Relaxed crystal structures

RaBe2N2 (I4/mcm), relaxed in r2SCAN:
{"group": "I4/mcm", "cell": {"a": 5.671, "c": 8.864}, "sites": [["Ra", "4a", 0, 0, 0.25], ["N", "8h", 0.1654, 0.6654, 0], ["Be", "8h", 0.3711, 0.8711, 0]]}
